Relaxed point defects in NaZnP (P63/mmc)

Each is one defect in a periodic cell, named by the atoms that it adds and removes. Nearby atoms may have rearranged, and its site needn't be the most stable one. Unless it was free, the lattice is the bulk crystal's, which may come from another functional.

One Zn vacancy (Na20P20Zn19), relaxed in r2SCAN:
59
Lattice="-8.0134 6.9398 0 -6.01 -3.4699 -8.5815 -20.0335 0 0" pbc="T T T"
Na -9.992 -3.462 -8.566
Na -12.004 0.011 -8.568
Na -26.044 3.443 -8.572
Na -30.053 3.478 -8.556
Na -22.056 3.466 -8.58
Na -26.046 -3.273 -8.414
Na -27.872 -0.115 -8.413
Na -24.216 -0.099 -8.419
P -24.026 -2.32 -6.436
P -20.027 -2.3 -6.436
P -16.014 -2.296 -6.436
P -12.044 -2.317 -6.436
P -8.028 -2.33 -6.436
Zn -22.051 -1.173 -6.436
Zn -18.024 -1.163 -6.436
Zn -10.013 -1.195 -6.436
Zn -14.022 -1.129 -6.436
P -18.046 1.139 -6.436
P -9.998 1.134 -6.436
P -26.042 1.17 -6.436
P -22.048 1.16 -6.436
P -14.021 1.174 -6.436
Zn -28.02 2.319 -6.436
Zn -24.072 2.325 -6.436
Zn -20.044 2.309 -6.436
Zn -16.051 2.328 -6.436
Zn -11.985 2.331 -6.436
Na -24.216 -0.099 -4.453
Na -7.839 -0.115 -4.459
Na -14.026 3.667 -4.458
Na -20.049 -0.012 -4.288
Na -16.025 0.009 -4.286
Na -12.004 0.011 -4.304
Na -26.044 3.443 -4.3
Na -22.056 3.466 -4.292
Na -18.006 3.478 -4.307
Na -10.02 3.478 -4.316
Zn -22.051 1.145 -2.16
Zn -10.001 1.149 -2.177
Zn -14.019 1.169 -2.181
P -20.041 2.308 -2.165
P -12.012 2.312 -2.15
Zn -12.021 4.624 -2.163
P -22.032 5.79 -2.159
Zn -18.031 1.154 -2.128
Zn -6.01 1.152 -2.145
P -24.043 2.311 -2.142
P -16.03 2.31 -2.143
P -8.009 2.32 -2.132
Zn -24.024 4.619 -2.114
Zn -20.033 4.622 -2.145
Zn -16.041 4.615 -2.13
Zn -8.009 4.639 -2.11
P -26.035 5.782 -2.14
P -18.033 5.781 -2.149
P -14.03 5.778 -2.126
P -10.02 5.78 -2.148
Na -14.039 3.458 -0.002
Na -10.015 3.478 -0.005
